Relaxed structures: BaYPt2P2

Films of BaYPt2P2 with (11-20) faces were cut to different thicknesses. Each has the bulk's composition, and bare surfaces. Indices refer to the conventional cell of the ordered crystal (P-3m1). The in-plane lattice was held at the bulk's, and all atoms relaxed.

BaYPt2P2 (P-3m1), relaxed in r2SCAN+D3(BJ)-ATM+SOC:
{"group": "P-3m1", "cell": {"a": 4.125, "c": 8.655}, "sites": [["Ba", "1a", 0, 0, 0], ["P", "2d", "1/3", "2/3", 0.2766], ["Pt", "2d", "1/3", "2/3", 0.7185], ["Y", "1b", 0, 0, 0.5]]}

The (11-20) surface of BaYPt2P2 (P-3m1), 4.1 Å film, relaxed in r2SCAN:
12
Lattice="8.6791 0 0 0 7.1833 0 0 0 15.0576" pbc="T T F"
Ba 0 3.592 5.94
P 1.856 0.017 6.094
P 6.823 7.166 6.094
Pt 2.177 1.801 7.544
Pt 6.502 1.79 7.514
Y 4.34 3.592 7.48
Pt 2.177 5.393 7.514
Pt 6.502 5.382 7.544
Y 4.34 0 7.577
P 1.856 3.609 8.963
P 6.823 3.575 8.963
Ba 0 0 9.117

The (11-20) surface of BaYPt2P2 (P-3m1), 4.1 Å film, relaxed in PBEsol:
12
Lattice="8.5668 0 0 0 7.1276 0 0 0 15.0576" pbc="T T F"
Ba 0 3.564 5.956
P 1.781 0.01 6.092
P 6.786 7.118 6.092
Y 4.283 0 7.547
Pt 2.127 1.785 7.537
Pt 6.44 1.779 7.52
Y 4.283 3.564 7.511
Pt 2.127 5.349 7.52
Pt 6.44 5.343 7.537
P 1.781 3.573 8.965
P 6.786 3.554 8.965
Ba 0 0 9.102

The (11-20) surface of BaYPt2P2 (P-3m1), 4.1 Å film, relaxed in r2SCAN+D3(BJ)-ATM+SOC:
12
Lattice="8.6566 0 0 0 7.1451 0 0 0 15.0576" pbc="T T F"
Ba 0 3.573 5.997
P 2.023 0.438 6.159
P 6.634 6.708 6.159
Y 4.328 3.573 7.119
Pt 6.429 1.6 7.191
Pt 2.227 5.545 7.191
Y 4.328 0 7.939
Pt 2.227 1.972 7.867
Pt 6.429 5.173 7.867
P 6.634 3.135 8.899
P 2.023 4.01 8.899
Ba 0 0 9.06

The (11-20) surface of BaYPt2P2 (P-3m1), 6.2 Å film, relaxed in r2SCAN:
18
Lattice="8.6791 0 0 0 7.1833 0 0 0 17.1151" pbc="T T F"
Ba 0 3.592 6.238
P 6.179 1.303 6.391
P 2.5 5.88 6.391
Y 4.34 3.592 6.684
Pt 2.459 1.073 6.781
Pt 6.22 6.111 6.781
Ba 0 0 8.558
Y 4.34 0 8.558
Pt 6.311 2.242 8.558
P 2.29 2.589 8.558
P 6.389 4.594 8.558
Pt 2.368 4.941 8.558
Pt 2.459 1.073 10.334
Pt 6.22 6.111 10.334
Y 4.34 3.592 10.431
P 6.179 1.303 10.724
P 2.5 5.88 10.724
Ba 0 3.592 10.877

The (11-20) surface of BaYPt2P2 (P-3m1), 6.2 Å film, relaxed in PBEsol:
18
Lattice="8.5668 0 0 0 7.1276 0 0 0 17.1151" pbc="T T F"
Ba 0 3.564 6.283
P 6.071 1.285 6.397
P 2.496 5.843 6.397
Y 4.283 3.564 6.701
Pt 2.427 1.066 6.783
Pt 6.14 6.062 6.783
Ba 0 0 8.558
Y 4.283 0 8.558
Pt 6.248 2.209 8.558
P 2.261 2.574 8.558
P 6.305 4.553 8.558
Pt 2.319 4.918 8.558
Pt 2.427 1.066 10.332
Pt 6.14 6.062 10.332
Y 4.283 3.564 10.414
P 6.071 1.285 10.718
P 2.496 5.843 10.718
Ba 0 3.564 10.832

The (11-20) surface of BaYPt2P2 (P-3m1), 6.2 Å film, relaxed in r2SCAN+D3(BJ)-ATM+SOC:
18
Lattice="8.6566 0 0 0 7.1451 0 0 0 17.1151" pbc="T T F"
Ba 0 3.573 6.229
P 6.162 1.285 6.392
P 2.495 5.86 6.392
Y 4.328 3.573 6.679
Pt 2.446 1.076 6.781
Pt 6.21 6.069 6.781
Ba 0 0 8.558
Y 4.328 0 8.558
Pt 6.294 2.237 8.558
P 2.274 2.576 8.558
P 6.383 4.569 8.558
Pt 2.363 4.908 8.558
Pt 2.446 1.076 10.334
Pt 6.21 6.069 10.334
Y 4.328 3.573 10.436
P 6.162 1.285 10.723
P 2.495 5.86 10.723
Ba 0 3.573 10.886

The (11-20) surface of BaYPt2P2 (P-3m1), 8.2 Å film, relaxed in r2SCAN:
24
Lattice="8.6791 0 0 0 7.1833 0 0 0 19.1727" pbc="T T F"
Ba 0 3.592 6.229
P 6.155 1.37 6.388
P 2.524 5.814 6.388
Pt 2.504 0.97 6.738
Y 4.34 3.592 6.726
Pt 6.175 6.214 6.738
Ba 0 0 8.403
P 2.306 2.485 8.49
P 6.373 4.698 8.49
Y 4.34 0 8.616
Pt 6.292 2.27 8.615
Pt 2.387 4.913 8.615
Pt 2.387 1.322 10.558
Y 4.34 3.592 10.557
Pt 6.292 5.862 10.558
P 6.373 1.107 10.683
P 2.306 6.077 10.683
Ba 0 3.592 10.77
Y 4.34 0 12.447
Pt 6.175 2.622 12.434
Pt 2.504 4.561 12.434
P 2.524 2.222 12.785
P 6.155 4.961 12.785
Ba 0 0 12.944

The (11-20) surface of BaYPt2P2 (P-3m1), 8.2 Å film, relaxed in PBEsol:
24
Lattice="8.5668 0 0 0 7.1276 0 0 0 19.1727" pbc="T T F"
Ba 0 3.564 6.302
P 6.031 1.336 6.401
P 2.536 5.792 6.401
Y 4.283 3.564 6.743
Pt 2.492 0.981 6.751
Pt 6.075 6.146 6.751
Ba 0 0 8.4
P 2.283 2.471 8.517
P 6.284 4.657 8.517
Y 4.283 0 8.648
Pt 6.237 2.255 8.597
Pt 2.33 4.872 8.597
Y 4.283 3.564 10.525
Pt 2.33 1.309 10.576
Pt 6.237 5.819 10.576
P 6.284 1.093 10.656
P 2.283 6.035 10.656
Ba 0 3.564 10.773
Y 4.283 0 12.43
Pt 6.075 2.582 12.422
Pt 2.492 4.545 12.422
P 2.536 2.228 12.772
P 6.031 4.9 12.772
Ba 0 0 12.87

The (11-20) surface of BaYPt2P2 (P-3m1), 8.2 Å film, relaxed in r2SCAN+D3(BJ)-ATM+SOC:
24
Lattice="8.6566 0 0 0 7.1451 0 0 0 19.1727" pbc="T T F"
Ba 0 3.573 6.235
P 6.131 1.342 6.396
P 2.525 5.803 6.396
Pt 2.499 0.989 6.746
Y 4.328 3.573 6.719
Pt 6.158 6.156 6.746
Ba 0 0 8.409
P 2.292 2.477 8.507
P 6.365 4.668 8.507
Y 4.328 0 8.626
Pt 6.277 2.263 8.606
Pt 2.38 4.882 8.606
Y 4.328 3.573 10.547
Pt 2.38 1.309 10.567
Pt 6.277 5.836 10.567
P 6.365 1.095 10.666
P 2.292 6.05 10.666
Ba 0 3.573 10.764
Pt 6.158 2.583 12.426
Pt 2.499 4.562 12.426
Y 4.328 0 12.453
P 2.525 2.231 12.776
P 6.131 4.914 12.776
Ba 0 0 12.937

The (11-20) surface of BaYPt2P2 (P-3m1), 10.3 Å film, relaxed in r2SCAN:
30
Lattice="8.6791 0 0 0 7.1833 0 0 0 21.2302" pbc="T T F"
Ba 0 3.592 6.195
P 6.139 1.263 6.38
P 2.54 5.921 6.38
Pt 2.48 1.088 6.741
Y 4.34 3.592 6.712
Pt 6.2 6.096 6.741
Ba 0 0 8.409
Pt 6.317 2.34 8.467
Pt 2.362 4.843 8.467
Y 4.34 0 8.622
P 2.381 2.469 8.607
P 6.298 4.714 8.607
Pt 2.405 1.19 10.615
P 6.286 1.244 10.615
Ba 0 3.592 10.615
Y 4.34 3.592 10.615
P 2.393 5.939 10.615
Pt 6.275 5.994 10.615
Y 4.34 0 12.608
P 2.381 2.469 12.624
P 6.298 4.714 12.624
Ba 0 0 12.821
Pt 6.317 2.34 12.763
Pt 2.362 4.843 12.763
Pt 2.48 1.088 14.489
Y 4.34 3.592 14.518
Pt 6.2 6.096 14.489
P 6.139 1.263 14.85
P 2.54 5.921 14.85
Ba 0 3.592 15.035

The (11-20) surface of BaYPt2P2 (P-3m1), 10.3 Å film, relaxed in PBEsol:
30
Lattice="8.5668 0 0 0 7.1276 0 0 0 21.2302" pbc="T T F"
Ba 0 3.564 6.272
P 6.006 1.243 6.397
P 2.561 5.884 6.397
Y 4.283 3.564 6.731
Pt 2.479 1.078 6.759
Pt 6.088 6.049 6.759
Ba 0 0 8.416
Pt 6.249 2.306 8.477
Pt 2.318 4.821 8.477
P 2.353 2.461 8.616
P 6.213 4.667 8.616
Y 4.283 0 8.67
Pt 2.346 1.188 10.615
P 6.212 1.229 10.615
Ba 0 3.564 10.615
Y 4.283 3.564 10.615
P 2.355 5.899 10.615
Pt 6.221 5.939 10.615
Y 4.283 0 12.56
P 2.353 2.461 12.614
P 6.213 4.667 12.614
Ba 0 0 12.815
Pt 6.249 2.306 12.753
Pt 2.318 4.821 12.753
Pt 2.479 1.078 14.471
Y 4.283 3.564 14.499
Pt 6.088 6.049 14.471
P 6.006 1.243 14.833
P 2.561 5.884 14.833
Ba 0 3.564 14.959

The (11-20) surface of BaYPt2P2 (P-3m1), 10.3 Å film, relaxed in r2SCAN+D3(BJ)-ATM+SOC:
30
Lattice="8.6566 0 0 0 7.1451 0 0 0 21.2302" pbc="T T F"
Ba 0 3.573 6.202
P 6.117 1.249 6.395
P 2.54 5.896 6.395
Y 4.328 3.573 6.711
Pt 2.467 1.086 6.751
Pt 6.189 6.059 6.751
Ba 0 0 8.428
Pt 6.301 2.329 8.477
Pt 2.356 4.816 8.477
Y 4.328 0 8.64
P 2.371 2.456 8.61
P 6.286 4.689 8.61
Pt 2.391 1.196 10.615
P 6.268 1.233 10.615
Ba 0 3.573 10.615
Y 4.328 3.573 10.615
P 2.388 5.912 10.615
Pt 6.266 5.95 10.615
Y 4.328 0 12.59
P 2.371 2.456 12.62
P 6.286 4.689 12.62
Ba 0 0 12.802
Pt 6.301 2.329 12.753
Pt 2.356 4.816 12.753
Pt 2.467 1.086 14.479
Y 4.328 3.573 14.519
Pt 6.189 6.059 14.479
P 6.117 1.249 14.835
P 2.54 5.896 14.835
Ba 0 3.573 15.028
